Relaxed structures: amorphous SiO2/HfO2 with an oxide layer of 75% B and 25% Mg

Each slab has the added oxide between SiO2 below and HfO2 above. Learned potentials melted, quenched and relaxed it. DFT then relaxed only its middle, for up to 12 steps.

A slab (B6Hf24Mg2O107Si24), relaxed in r2SCAN:
163
Lattice="10.5 0 0 0 10.5 0 0 0 28" pbc="T T F"
O 4.016 4.548 5.047
O 9.2 5.596 5.119
O 5.059 8.904 5.128
O 1.372 5.433 5.166
O 3.246 7.139 5.226
O 6.581 5.103 5.253
O 7.426 7.683 5.292
O 5.934 2.507 5.411
O 7.062 10.428 5.365
O 8.515 2.015 5.514
O 2.529 9.743 5.505
Si 2.9 5.617 5.634
O 0.161 3.307 5.687
Si 5.436 4.038 5.718
Si 7.759 6.128 5.701
O 0.315 0.647 5.817
Si 0.003 4.905 5.84
Si 3.629 8.592 5.798
Si 6.535 8.962 5.794
Si 7.073 1.446 5.944
Si 9.963 1.967 6.217
Si 1.467 10.311 6.59
O 5.168 4.098 7.334
O 2.956 5.472 7.26
O 7.894 6.068 7.312
O 0.84 8.974 7.308
O 10.377 5.223 7.439
O 3.792 8.636 7.434
O 6.391 8.9 7.433
O 7.075 1.338 7.563
O 2.117 0.875 7.664
O 9.82 1.981 7.837
O 5.305 6.587 7.793
O 4.625 1.343 8.142
Si 4.356 5.309 8.058
Si 5.158 8.145 8.175
Si 9.157 5.873 8.292
Si 0.036 8.753 8.732
Si 6.106 1.522 8.842
O 9.662 7.362 8.799
Si 3.193 1.114 8.865
O 9.667 10.126 9.03
Si 9.805 1.246 9.249
O 8.625 4.759 9.387
O 6.452 2.972 9.555
O 3.992 5.272 9.613
O 5.115 8.481 9.708
O 3.087 10.318 9.828
O 6.335 0.321 9.937
O 3.169 2.385 9.884
O 1.071 8.607 9.971
O 0.624 1.546 10.144
O 8.671 2.021 10.096
Si 7.904 3.474 10.161
O 7.62 8.521 10.469
Si 6.22 9.326 10.538
Si 2.163 9.448 10.821
Si 3.75 5.422 11.227
Si 3.548 2.569 11.464
Si 0.912 1.42 11.743
O 7.912 3.931 11.708
O 2.283 5.68 11.747
O 3.055 8.477 11.7
O 4.24 3.971 11.792
O 4.807 6.551 11.774
O 1.397 10.382 11.909
O 4.636 1.471 11.957
Hf 8.525 7.737 12.021
O 5.643 9.105 12.056
O 2.101 2.407 12.223
O 9.814 6.251 12.257
Si 4.453 8.005 12.384
O 10.119 1.692 12.665
O 6.751 1.351 13.044
O 8.971 9.355 12.962
B 5.415 1.579 13.098
Mg 1.04 5.742 13.142
O 7.346 6.66 13.2
Hf 8.54 4.912 13.296
Hf 8.575 0.737 13.416
O 4.12 7.98 13.951
O 4.76 1.892 14.278
O 10.28 4.292 14.367
O 7.394 4.162 14.681
O 0.747 9.415 14.721
B 7.463 7.013 14.758
O 1.3 6.745 14.87
O 8.92 6.748 14.93
O 7.245 8.467 14.881
Hf 2.491 8.458 14.976
Mg 9.316 8.89 15.094
O 5.581 10.169 15.071
O 9.217 0.427 15.191
O 2.951 0.184 15.264
Si 4.469 0.802 15.441
O 6.579 6.226 15.503
B 10.141 3.785 15.649
B 6.644 4.852 15.609
B 6.245 9.111 15.612
Hf 0.871 0.67 15.697
O 10.49 2.551 16.112
Hf 10.481 6.465 16.374
O 6.031 4.198 16.627
O 9.655 4.571 16.699
O 2.871 8.151 16.795
O 4.687 1.415 16.942
O 6.036 8.791 16.881
O 2.891 2.991 17.043
O 9.812 8.205 16.959
O 0.867 10.489 17.394
B 4.022 2.433 17.56
O 1.418 5.858 17.791
Hf 9.573 2.8 18.233
O 9.186 0.944 18.324
O 6.852 6.252 18.383
Hf 2.509 4.299 18.542
Hf 6.106 4.512 18.57
O 3.957 5.692 18.604
Hf 2.72 7.438 18.579
Hf 6.303 8.072 18.628
Hf 9.896 9.561 18.585
O 4.426 3.034 18.799
O 7.815 3.423 18.97
O 0.842 3.202 19.073
O 8.094 8.689 19.125
O 4.392 8.341 19.181
O 0.982 8.357 19.164
O 2.676 4.518 20.763
O 6.178 4.519 20.762
O 9.676 4.518 20.761
O 2.675 9.771 20.774
O 6.178 9.769 20.772
O 9.674 9.77 20.777
O 2.676 1.99 20.961
O 6.173 1.991 20.962
O 9.674 1.991 20.963
O 2.676 7.244 20.966
O 6.175 7.243 20.966
O 9.676 7.243 20.967
Hf 0.926 3.105 21.244
Hf 4.425 3.104 21.246
Hf 7.924 3.105 21.244
Hf 0.926 8.358 21.259
Hf 4.426 8.356 21.256
Hf 7.925 8.357 21.257
Hf 2.675 5.766 22.349
Hf 6.175 5.766 22.349
Hf 9.675 5.765 22.349
Hf 2.675 0.521 22.356
Hf 6.175 0.519 22.355
Hf 9.674 0.523 22.358
O 0.925 4.47 22.718
O 4.426 4.47 22.719
O 7.928 4.471 22.719
O 0.926 9.724 22.733
O 4.429 9.722 22.73
O 7.923 9.724 22.733
O 0.925 1.666 22.773
O 4.423 1.664 22.777
O 7.923 1.666 22.774
O 0.925 6.91 22.777
O 4.424 6.91 22.778
O 7.923 6.911 22.777

A slab (B6Hf24Mg2O107Si24), relaxed in r2SCAN:
163
Lattice="10.5 0 0 0 10.5 0 0 0 29" pbc="T T F"
O 4.233 2.712 5.537
O 6.726 3.791 5.467
O 1.91 1.123 5.926
O 9.252 4.657 5.963
O 4.84 5.424 6.13
Si 5.255 3.833 6.152
O 0.233 6.815 6.28
O 0.331 9.541 6.302
Si 3.357 1.663 6.453
Si 7.985 3.82 6.495
O 4.16 0.255 6.681
O 8.288 2.269 6.813
O 8.543 8.26 6.755
Si 10.364 5.351 6.918
Si 10.164 8.204 6.915
Si 1.011 0.326 7.028
O 1.026 4.237 7.061
O 6.202 9.382 7.154
O 4.175 7.852 7.287
Si 4.406 6.244 7.496
Si 4.647 9.438 7.534
O 10.489 1.35 7.733
O 2.946 2.609 7.734
O 5.408 3.419 7.748
Si 7.622 9.087 7.808
O 7.623 4.59 7.885
O 3.037 5.492 7.887
Si 8.918 1.454 8.051
Si 2.288 4.052 8.062
O 8.337 10.475 8.145
O 1.908 10.267 8.252
O 9.9 5.67 8.45
O 10.433 8.205 8.529
Si 6.268 4.406 8.738
O 5.475 5.844 8.705
O 4.267 9.809 9.075
O 7.386 8.302 9.193
O 8.599 2.178 9.449
Si 10.288 6.881 9.456
Si 2.75 10.048 9.634
O 2.051 4.034 9.663
O 6.565 3.714 10.163
O 1.172 6.477 10.197
O 2.915 0.901 10.61
O 9.067 7.089 10.6
O 2.285 8.875 10.571
Si 7.625 2.566 10.67
Si 2.132 5.263 10.702
Si 7.572 7.796 10.684
O 3.679 5.8 11.035
O 6.848 1.21 11.082
O 6.272 6.908 11.129
O 7.464 9.133 11.626
O 4.897 10.102 11.802
O 8.443 3.16 11.946
Si 6.495 10.389 11.937
Si 3.625 0.619 12.027
O 1.436 4.718 12.047
Si 4.992 6.284 11.951
Mg 2.733 8.149 12.247
O 5.77 5.069 12.761
O 4.083 1.892 12.91
O 2.622 10.162 12.983
O 4.315 7.241 13.073
O 0.629 1.023 13.196
O 1.283 7.06 13.333
O 6.65 0.308 13.488
Si 1.378 5.348 13.528
B 1.347 10.405 13.482
Si 8.359 3.208 13.566
O 6.922 2.692 14.044
B 0.38 1.98 14.162
O 8.116 4.767 14.166
O 2.822 5.009 14.186
Si 6.547 5.28 14.181
O 9.611 2.493 14.262
O 0.793 9.448 14.258
O 0.202 4.917 14.441
Hf 5.024 2.522 14.504
O 6.858 6.841 14.533
B 6.35 10.363 14.727
Si 0.997 7.922 14.76
O 1.447 2.288 14.934
O 6.833 9.129 15.04
O 5.457 4.64 15.227
B 6.276 7.908 15.159
Hf 3.739 6.234 15.381
O 5.584 0.705 15.532
O 2.39 7.655 15.533
Mg 9.416 5.623 15.602
O 10.197 7.493 15.601
O 3.596 2.711 15.866
O 5.152 7.724 15.922
B 2.209 2.638 16.022
O 1.681 2.83 17.232
O 3.585 5.594 17.229
O 8.692 6.086 17.373
O 6.421 2.611 17.569
O 0.938 6 17.629
O 0.863 9.223 17.552
Hf 10.281 7.551 17.75
O 6.457 9.513 17.685
Hf 5.304 0.781 17.757
O 5.962 6.031 17.912
Hf 5.077 7.965 18.036
O 3.872 9.851 18.02
Hf 4.944 4.145 18.102
O 9.583 2.995 18.151
O 4.024 2.132 18.488
B 9.937 3.942 19.021
Hf 2.264 5.984 19.047
Hf 2.1 9.407 19.022
Hf 7.801 2.54 19.139
Hf 2.183 2.552 19.11
Hf 7.611 6.107 19.075
O 3.422 7.631 19.082
O 8.768 7.939 19.102
O 8.723 0.758 19.154
Hf 7.699 9.64 19.282
O 3.396 4.325 19.412
O 1.419 0.756 19.586
O 6.198 0.78 19.598
O 0.738 4.163 19.555
O 6.279 4.215 19.62
O 0.948 7.689 19.629
O 8.841 4.495 19.669
O 6.261 7.836 19.665
O 2.161 2.533 21.287
O 7.411 2.536 21.286
O 2.159 6.023 21.288
O 7.41 6.026 21.288
O 2.157 9.524 21.284
O 7.407 9.529 21.283
O 4.884 2.526 21.487
O 10.132 2.527 21.481
O 4.881 6.024 21.488
O 10.131 6.026 21.484
O 4.879 9.522 21.481
O 10.13 9.527 21.475
Hf 0.745 0.777 21.767
Hf 5.993 0.774 21.768
Hf 0.748 4.277 21.771
Hf 5.998 4.276 21.774
Hf 0.744 7.776 21.767
Hf 5.993 7.774 21.77
Hf 3.409 2.523 22.874
Hf 8.659 2.525 22.871
Hf 3.408 6.021 22.876
Hf 8.659 6.026 22.873
Hf 3.406 9.52 22.871
Hf 8.658 9.526 22.867
O 2.111 0.777 23.241
O 7.362 0.779 23.24
O 2.114 4.276 23.249
O 7.365 4.279 23.25
O 2.111 7.773 23.243
O 7.363 7.78 23.241
O 4.551 0.768 23.294
O 9.803 0.774 23.292
O 4.557 4.272 23.3
O 9.807 4.274 23.294
O 4.552 7.773 23.298
O 9.804 7.779 23.293

A slab (B6Hf24Mg2O107Si24), relaxed in r2SCAN:
163
Lattice="10.5 0 0 0 10.5 0 0 0 29" pbc="T T F"
O 2.177 1.953 5.229
O 4.917 3.121 5.491
O 10.025 1.533 5.647
O 7.594 2.522 5.743
O 1.139 9.95 5.749
O 7.888 10.375 5.876
Si 1.027 1.058 6.007
Si 3.613 2.255 6.002
O 4.228 0.771 6.176
Si 8.544 1.323 6.292
Si 6.32 3.353 6.328
O 6.665 4.953 6.335
O 7.317 7.693 6.273
O 0.892 7.412 6.488
O 9.104 5.886 6.609
O 3.289 8.769 6.627
O 0.946 4.78 6.83
Si 1.653 8.799 6.796
Si 7.544 6.204 6.916
Si 7.343 9.203 6.876
Si 0.102 6.146 7.137
Si 4.272 9.977 7.145
O 3.107 3.1 7.302
O 5.803 9.532 7.268
O 1.308 1.248 7.613
O 6.145 2.661 7.806
Si 2.081 4.221 7.837
O 8.712 1.345 7.936
O 3.034 5.487 8.193
O 8.376 9.32 8.156
O 1.35 9.315 8.338
O 3.615 0.023 8.53
O 7.179 6.339 8.494
Si 2.012 0.276 8.724
O 10.498 6.438 8.717
O 5.175 4.504 9.026
Si 8.544 0.18 9.06
O 1.15 4.039 9.186
Si 5.861 3.111 9.308
Si 4.043 5.542 9.434
O 4.798 6.96 9.495
O 7.112 0.428 9.789
Si 6.397 6.758 9.839
Si 0.326 5.3 9.884
O 4.919 1.942 9.951
O 9.674 0.134 10.211
O 1.917 0.926 10.167
O 7.052 3.316 10.376
Si 5.754 0.734 10.588
O 6.712 8.144 10.61
O 9.515 4.851 10.7
O 3.561 5.016 10.862
O 4.919 9.907 10.916
O 6.602 5.749 11.048
O 1.261 5.784 11.151
Si 2.084 1.528 11.664
O 1.82 3.143 11.684
Si 6.716 4.278 11.703
Si 5.669 8.718 11.721
Si 2.297 4.69 11.796
Si 9.996 10.423 11.796
O 6.278 1.222 12.093
O 10.156 8.834 12.055
O 0.717 0.847 12.341
Si 9.4 5.049 12.35
O 3.39 1.261 12.496
O 5.432 3.868 12.495
O 4.539 7.902 12.543
O 9.347 6.664 12.621
O 8.771 0.472 12.724
O 7.99 4.33 12.693
O 6.703 9.279 12.861
Si 7.219 0.282 13.024
B 9.709 7.906 12.984
Mg 4.867 2.246 13.164
O 10.481 4.345 13.259
O 2.709 4.86 13.367
B 3.788 7.957 13.693
O 3.178 9.058 14.23
Mg 0.604 2.924 14.262
O 9.626 8.313 14.303
B 3.349 5.496 14.386
O 3.664 6.808 14.43
O 6.861 0.849 14.471
O 1.881 1.482 14.897
O 5.004 2.757 15.152
O 3.583 4.788 15.543
B 6.201 3.308 15.597
Hf 2.26 10.119 15.622
B 7.319 1.153 15.711
O 6.59 4.601 15.655
O 6.961 8.327 15.737
Hf 3.063 2.71 15.996
Hf 8.913 8.77 16.041
O 1.121 3.593 16.069
O 7.113 2.401 16.193
O 0.344 10.011 16.363
O 7.972 0.222 16.455
O 3.676 0.774 16.555
B 6.091 8.231 16.732
O 8.835 6.964 17.147
O 5.633 6.985 17.25
Hf 7.636 5.122 17.352
Hf 4.242 5.192 17.485
O 2.167 6.123 17.548
O 2.544 9.136 17.529
O 9.36 4.276 17.631
O 5.783 9.281 17.614
O 2.995 3.6 17.822
Hf 0.86 4.446 17.849
O 5.874 4.347 18.115
O 9.133 9.281 18.071
Hf 0.394 10.455 18.432
Hf 3.948 0.022 18.451
Hf 7.512 0.08 18.558
O 2.137 1.077 18.694
O 5.747 1.138 18.744
O 9.281 1.249 18.698
Hf 2.259 7.505 18.997
Hf 9.206 7.5 19.124
O 0.376 6.011 19.301
O 4.042 6.085 19.326
O 7.552 6.066 19.279
Hf 5.709 7.656 19.274
O 0.586 8.624 19.361
O 4.002 8.676 19.514
O 7.392 8.7 19.589
O 0.615 3.384 19.843
O 7.536 3.294 20.211
O 4.013 3.269 20.28
O 3.933 0.767 20.446
O 0.464 0.826 20.502
O 7.576 0.821 20.492
Hf 2.29 2.21 20.582
Hf 9.265 2.25 20.59
Hf 5.773 2.305 20.592
O 5.747 6.731 21.047
O 2.245 6.732 21.053
O 9.259 6.728 21.052
Hf 4.017 5.198 21.25
Hf 7.522 5.196 21.25
Hf 0.517 5.195 21.251
O 2.266 4.209 21.748
O 5.767 4.212 21.747
O 2.25 9.303 21.73
O 5.755 9.304 21.718
O 9.25 9.299 21.732
O 9.265 4.205 21.757
Hf 0.496 10.401 22.277
Hf 3.997 10.404 22.267
Hf 7.498 10.403 22.278
O 2.256 1.239 22.432
O 5.754 1.239 22.434
O 9.257 1.235 22.45
Hf 2.253 7.635 22.858
Hf 5.753 7.64 22.853
Hf 9.256 7.631 22.86
O 0.507 6.38 22.997
O 4.006 6.384 22.991
O 7.507 6.386 22.988
O 0.502 8.821 23.578
O 4.009 8.826 23.57
O 7.496 8.824 23.578

A slab (B6Hf24Mg2O107Si24), relaxed in r2SCAN:
163
Lattice="10.5 0 0 0 10.5 0 0 0 28" pbc="T T F"
O 4.544 0.043 5.136
O 7.251 0.693 5.053
O 0.292 7.362 5.083
O 1.915 9.595 5.208
O 9.718 9.804 5.168
O 3.735 7.748 5.277
O 5.562 2.706 5.526
O 0.119 4.393 5.501
Si 5.759 1.071 5.689
Si 0.486 8.895 5.653
Si 3.477 9.357 5.658
Si 8.717 0.44 5.784
O 9.642 1.796 5.783
O 4.323 5.068 5.783
Si 0.344 5.976 5.98
Si 3.5 6.407 6.239
Si 5.507 4.121 6.398
Si 10.071 3.192 6.495
O 6.832 5.11 6.53
O 1.92 6.02 6.457
O 9.479 6.137 6.909
O 5.866 0.78 7.286
O 8.721 3.647 7.26
O 0.529 8.757 7.287
O 3.595 9.379 7.287
O 8.28 10.356 7.256
Si 8.234 5.179 7.397
O 0.654 3.058 7.711
O 4.152 6.838 7.667
O 6.113 8.684 7.672
O 5.189 3.599 7.906
Si 6.819 10.139 7.939
Si 4.563 8.34 8.091
O 0.574 0.648 8.283
Si 0.458 9.596 8.659
O 7.998 5.725 8.919
Si 0.444 2.076 8.991
O 9.488 9.53 9.405
Si 4.852 3.633 9.461
O 6.899 10.277 9.532
O 9.438 2.32 9.582
O 4.263 8.603 9.631
O 3.269 3.838 9.68
O 1.135 8.811 9.905
O 5.528 4.928 10.114
O 1.464 2.201 10.261
O 5.28 2.268 10.289
Si 8.536 6.011 10.444
O 9.635 7.162 10.669
Si 10.055 8.745 10.746
Si 8.962 3.132 10.886
Si 2.367 3.391 10.925
O 9.355 4.675 10.867
Si 7.126 9.868 11.066
O 7.401 3.212 11.237
Si 4.413 8.438 11.213
O 1.358 4.555 11.404
O 7.234 6.265 11.419
Si 5.696 5.722 11.502
Si 6.273 2.115 11.579
O 4.591 6.894 11.608
O 5.823 9.113 11.623
O 8.526 9.26 11.601
O 7.158 0.789 11.85
O 3.158 9.1 11.978
O 9.637 2.244 12.091
O 0.346 9.389 12.161
O 3.205 3.106 12.304
B 1.144 4.71 12.732
O 5.296 4.794 12.767
Si 1.84 9.369 12.868
Mg 9.247 0.03 13.041
O 5.513 2.271 12.987
B 10.166 2.637 13.286
Si 4.479 3.491 13.307
O 0.196 3.896 13.451
O 1.824 5.514 13.548
O 1.99 0.285 13.643
O 1.737 8.252 14.04
O 10.127 1.668 14.227
O 5.935 9.626 14.466
B 6.245 8.445 14.737
O 8.948 9.601 14.685
O 4.202 3.562 14.88
O 9.693 5.862 15.052
O 6.45 7.284 15.206
B 2.394 7.913 15.172
Hf 1.336 1.13 15.294
Hf 1.061 5.038 15.347
O 1.7 3.068 15.394
Mg 4.449 10.151 15.595
O 3.56 8.392 15.668
O 1.826 6.926 15.983
O 3.216 1.032 16.082
B 9.211 5.284 16.14
Hf 9.18 9.705 16.504
Hf 3.421 2.975 16.681
O 0.687 10.227 16.69
O 8.007 5.415 16.793
O 10.077 4.492 16.897
O 8.536 0.988 17.001
O 2.282 4.842 17.088
Hf 6.728 6.924 17.245
O 5.008 5.39 17.273
O 5.413 0.014 17.368
O 8.091 8.297 17.409
Hf 3.345 6.801 17.51
O 5.397 2.389 17.563
O 1.673 2.167 17.859
B 5.857 1.18 17.983
O 5.116 7.847 17.988
O 2.781 8.879 18.318
Hf 1.62 0.226 18.518
Hf 8.849 4.869 18.727
Hf 8.666 1.748 18.765
O 7.417 3.386 18.774
O 3.55 3.541 18.819
Hf 5.457 4.197 18.813
Hf 1.491 4.109 18.863
Hf 4.573 9.519 18.915
O 6.676 0.927 19.112
O 10.047 3.223 19.087
O 6.939 5.917 19.155
O 10.3 0.574 19.266
O 3.449 0.668 19.297
O 0.038 5.792 19.255
O 3.131 6.116 19.286
O 1.612 4.699 20.892
O 5.111 4.697 20.89
O 8.609 4.699 20.893
O 1.613 9.95 20.889
O 5.11 9.946 20.89
O 8.609 9.949 20.887
O 1.612 1.976 21.085
O 5.111 1.973 21.085
O 8.61 1.975 21.084
O 1.61 7.224 21.083
O 5.111 7.221 21.084
O 8.61 7.224 21.084
Hf 3.36 0.859 21.376
Hf 6.86 0.859 21.375
Hf 10.36 0.862 21.372
Hf 3.359 6.108 21.373
Hf 6.859 6.108 21.375
Hf 10.359 6.11 21.376
Hf 1.612 3.444 22.476
Hf 5.111 3.443 22.474
Hf 8.611 3.444 22.475
Hf 1.611 8.694 22.472
Hf 5.111 8.692 22.474
Hf 8.611 8.695 22.471
O 3.361 4.735 22.846
O 6.858 4.735 22.848
O 10.36 4.738 22.848
O 3.36 9.985 22.847
O 6.861 9.985 22.846
O 10.36 9.988 22.841
O 3.361 2.294 22.902
O 6.861 2.294 22.901
O 10.361 2.296 22.9
O 3.359 7.544 22.898
O 6.861 7.544 22.9
O 10.361 7.547 22.899

A slab (B6Hf24Mg2O107Si24), relaxed in r2SCAN:
163
Lattice="10.5 0 0 0 10.5 0 0 0 29" pbc="T T F"
O 6.674 5.241 5.499
O 9.338 4.465 5.64
O 5.724 2.921 5.743
O 8.583 6.984 5.729
O 5.652 0.36 5.872
O 0.932 2.723 6.016
O 3.814 4.537 5.954
O 0.122 8.522 5.971
O 7.84 9.416 5.967
Si 8.158 5.497 6.128
O 5.369 8.294 6.119
O 1.144 0.239 6.214
Si 5.435 4.437 6.198
O 3.397 1.702 6.306
O 3.029 6.829 6.335
Si 9.041 8.372 6.385
Si 5.002 1.686 6.489
Si 6.322 9.556 6.533
Si 0.051 3.935 6.593
Si 1.845 1.586 6.716
O 1.177 5.092 6.816
Si 1.333 9.261 6.817
Si 2.759 5.348 6.917
O 2.973 9.179 6.86
Si 4.019 7.942 6.951
O 5.596 4.886 7.76
O 8.157 5.403 7.756
O 5.412 1.902 8.034
O 9.838 3.473 7.988
O 8.956 8.503 8.007
O 6.14 9.698 8.151
O 1.737 1.59 8.336
O 4.577 7.365 8.387
O 0.969 8.95 8.374
O 3.217 5.222 8.499
Si 8.679 4.283 8.806
Si 4.744 5.787 8.813
Si 9.995 9.21 9.019
O 9.903 0.354 9.069
O 7.448 3.324 9.265
Si 6.232 2.289 9.368
Si 0.764 1.182 9.568
Si 5.812 10.02 9.711
O 6.684 0.875 10.031
O 9.227 5.025 10.096
O 4.29 10.328 10.234
O 5.23 3.079 10.33
O 5.319 5.809 10.279
O 1.685 0.261 10.515
O 0.309 2.444 10.5
O 9.906 8.533 10.509
O 6.397 8.755 10.531
Si 3.123 0.358 11.299
O 3.37 1.978 11.62
Si 8.823 5.025 11.655
Si 4.686 2.889 11.828
Si 5.727 5.603 11.821
O 7.239 5.039 11.91
Si 9.618 7.948 12.002
Si 0.076 2.631 12.091
Si 6.552 8.498 12.119
O 9.578 6.338 12.177
O 9.402 3.703 12.357
O 4.705 4.448 12.408
O 5.777 7.099 12.497
O 8.141 8.462 12.451
O 10.088 1.173 12.701
O 2.919 10.101 12.67
O 5.66 2.025 12.774
O 5.985 9.817 12.862
O 1.353 3.067 12.985
O 0.244 8.293 13.132
Si 6.244 0.755 13.55
B 9.131 0.718 13.589
O 7.835 1.063 13.602
Mg 1.314 10.001 13.705
O 9.658 10.316 14.48
Hf 1.757 2.897 14.889
O 5.534 0.728 15.014
Hf 0.245 7.378 15.064
O 9.419 5.735 15.175
O 1.773 1.006 15.28
O 8.848 8.276 15.366
O 1.488 8.899 15.398
B 8.849 9.628 15.397
O 3.523 3.446 15.533
O 5.45 8.924 15.451
O 0.101 3.64 15.624
O 1.749 6.206 15.752
O 6.476 6.84 15.762
B 5.081 10.201 15.768
B 9.739 4.625 15.914
B 5.54 7.733 16.099
O 8.189 10.339 16.318
B 4.173 3.719 16.691
Hf 2.011 10.173 16.84
O 4.223 10.449 16.836
Hf 8.115 6.666 16.885
O 5.35 3.219 17.128
O 9.055 4.66 17.125
O 4.674 7.477 17.203
Hf 2.787 6.555 17.338
O 10.051 7.339 17.267
O 0.163 0.244 17.604
O 3.56 4.618 17.599
O 1.958 8.37 18.008
O 7.439 8.332 18.172
Hf 8.363 10.158 18.244
O 6.785 5.913 18.311
O 6.697 0.573 18.54
O 2.608 0.673 18.605
O 0.971 3.115 18.663
Hf 4.759 0.617 18.823
Hf 5.776 4.136 18.914
O 1.734 5.983 18.929
O 7.549 3.492 18.993
Hf 9.451 3.966 18.986
Hf 0.368 7.517 19.071
Hf 5.731 7.501 19.108
Hf 0.775 1.199 19.203
Mg 2.481 4.191 19.309
O 4.42 2.511 19.596
O 4.577 5.88 19.626
O 9.604 5.89 19.623
O 4.649 9.245 19.567
O 9.744 9.282 19.595
O 9.46 2.007 19.654
O 0.482 0.585 21.249
O 5.73 0.577 21.245
O 0.476 4.094 21.246
O 5.724 4.08 21.24
O 5.732 7.575 21.247
O 0.484 7.599 21.256
O 3.201 0.583 21.441
O 8.451 0.584 21.445
O 3.195 4.083 21.433
O 8.448 4.089 21.439
O 3.202 7.586 21.444
O 8.454 7.588 21.451
Hf 4.311 2.334 21.721
Hf 9.561 2.338 21.726
Hf 4.315 5.832 21.723
Hf 9.566 5.838 21.735
Hf 4.317 9.333 21.728
Hf 9.57 9.338 21.74
Hf 1.728 0.587 22.834
Hf 6.977 0.581 22.832
Hf 1.727 4.086 22.829
Hf 6.973 4.082 22.828
Hf 1.733 7.588 22.839
Hf 6.978 7.58 22.836
O 0.427 2.345 23.2
O 5.676 2.333 23.198
O 0.435 5.842 23.209
O 5.68 5.825 23.201
O 0.433 9.346 23.22
O 5.681 9.329 23.206
O 2.871 2.337 23.251
O 8.118 2.334 23.251
O 2.877 5.832 23.25
O 8.123 5.831 23.26
O 2.877 9.338 23.256
O 8.123 9.334 23.262

A slab (B6Hf24Mg2O107Si24), relaxed in r2SCAN:
163
Lattice="10.5 0 0 0 10.5 0 0 0 28" pbc="T T F"
O 9.456 5.36 5.019
O 6.75 5.894 5.04
O 4.896 7.964 5.014
O 4.37 0.25 5.315
O 0.571 7.324 5.315
O 1.628 4.806 5.401
O 2.514 9.02 5.416
O 4.18 5.397 5.472
Si 5.356 6.507 5.633
Si 4.083 9.208 5.739
O 6.089 2.103 5.781
O 3.513 2.834 5.76
Si 8.049 5.33 5.845
Si 0.357 5.767 5.754
O 0.042 10.028 5.769
Si 1.043 8.726 5.975
Si 4.574 1.642 6.133
Si 3.06 4.377 6.073
O 7.927 3.803 6.354
O 8.487 1.21 6.55
Si 7.349 2.369 6.762
Si 9.803 0.37 6.973
O 8.207 6.273 7.166
O 5.62 6.753 7.216
O 4.476 9.098 7.319
O 0.142 5.611 7.375
O 1.114 8.47 7.567
O 4.504 1.344 7.737
O 0.369 1.413 7.677
O 2.906 4.525 7.697
O 9.441 9.755 8.101
Si 4.758 7.742 8.153
O 6.78 2.412 8.298
Si 9.351 6.058 8.28
O 3.315 7.041 8.32
Si 0.017 8.71 8.725
Si 2.824 5.619 8.841
Si 5.585 1.485 8.892
O 9.546 7.467 9.011
O 6.04 10.46 9.184
Si 0.221 1.881 9.34
O 0.903 3.337 9.433
O 1.337 5.934 9.386
O 9.401 5.007 9.526
O 5.519 8.03 9.572
O 9.175 2.045 9.879
Si 0.424 4.752 10.045
O 3.505 9.39 10.012
O 0.89 8.921 10.066
O 4.849 2.006 10.22
O 3.516 5.133 10.236
Si 5.143 9.519 10.17
O 0.955 1.053 10.584
Si 2.289 8.771 10.88
Si 8.466 2.385 11.332
O 7.013 1.757 11.467
Si 2.575 5.653 11.464
O 2.531 7.276 11.479
O 1.071 4.92 11.553
O 5.366 10.238 11.611
Si 5.422 1.424 11.658
O 8.503 3.936 11.748
Si 1.056 0.475 12.117
O 2.147 9.755 12.164
O 9.411 1.698 12.469
O 4.587 2.045 12.821
O 3.316 5.064 12.806
O 10.269 10.125 12.751
B 9.216 0.453 13.011
O 8.139 6.222 13.091
Si 8.328 4.668 13.201
O 1.674 1.385 13.36
Mg 3.054 2.918 13.516
O 8.063 0.19 13.658
O 7.004 4 13.976
B 2.801 5.491 14.035
O 9.571 4.273 14.223
O 3.191 6.683 14.522
B 7.573 9.692 14.451
O 1.963 4.604 14.604
O 6.222 9.598 14.646
B 5.291 0.063 14.909
Mg 8.145 6.836 14.866
O 3.971 10.25 14.896
Hf 2.061 0.088 15.014
O 8.38 8.773 15.029
B 6.743 4.376 15.249
O 5.725 1.292 15.335
O 3.574 2.568 15.453
O 10.061 6.79 15.502
O 0.026 0.08 15.571
O 1.759 8.63 15.55
Hf 0.212 4.876 15.659
B 4.94 2.349 15.811
Si 2.746 7.365 15.929
O 5.757 3.612 15.967
O 7.345 5.361 15.968
Hf 10.05 8.662 16.304
O 0.831 2.866 16.404
O 1.829 6.318 16.771
O 4.107 7.676 16.752
O 8.403 2.543 16.873
O 2.153 0.598 17.006
Hf 9.96 1.422 17.024
Hf 2.628 2.602 17.346
O 4.785 2.084 17.397
O 8.775 10.242 17.51
O 8.544 7.701 17.56
Hf 6.758 2.986 17.744
O 10.095 4.962 17.662
O 0.563 8.925 18.07
O 6.067 9.512 18.286
O 2.355 4.136 18.47
Hf 8.513 5.873 18.525
Hf 4.734 7.825 18.589
Hf 1.405 5.803 18.702
Hf 4.878 0.579 18.811
O 7.124 4.491 18.789
Hf 7.946 9.114 18.818
O 0.166 1.298 18.891
O 3.567 9.464 18.917
Hf 1.643 10.299 18.865
O 3.084 1.527 19.224
O 6.599 1.582 19.226
O 6.713 7.237 19.238
O 3.119 6.849 19.254
O 10.162 6.75 19.379
O 1.426 0.308 20.882
O 4.936 0.308 20.883
O 8.427 0.306 20.886
O 1.426 5.558 20.882
O 4.933 5.559 20.884
O 8.427 5.555 20.885
O 1.425 2.831 21.075
O 4.928 2.833 21.076
O 8.425 2.831 21.082
O 1.428 8.082 21.074
O 4.93 8.083 21.078
O 8.428 8.081 21.08
Hf 3.178 1.719 21.366
Hf 6.677 1.715 21.371
Hf 10.175 1.716 21.368
Hf 3.178 6.968 21.366
Hf 6.679 6.966 21.369
Hf 10.177 6.967 21.367
Hf 1.427 4.302 22.464
Hf 4.928 4.302 22.466
Hf 8.427 4.302 22.469
Hf 1.429 9.552 22.464
Hf 4.931 9.552 22.466
Hf 8.43 9.551 22.469
O 3.179 0.345 22.834
O 6.678 0.342 22.844
O 10.178 0.344 22.841
O 3.176 5.595 22.835
O 6.677 5.592 22.843
O 10.176 5.594 22.84
O 3.176 3.155 22.89
O 6.674 3.152 22.896
O 10.178 3.154 22.893
O 3.179 8.405 22.891
O 6.679 8.401 22.895
O 10.181 8.404 22.892
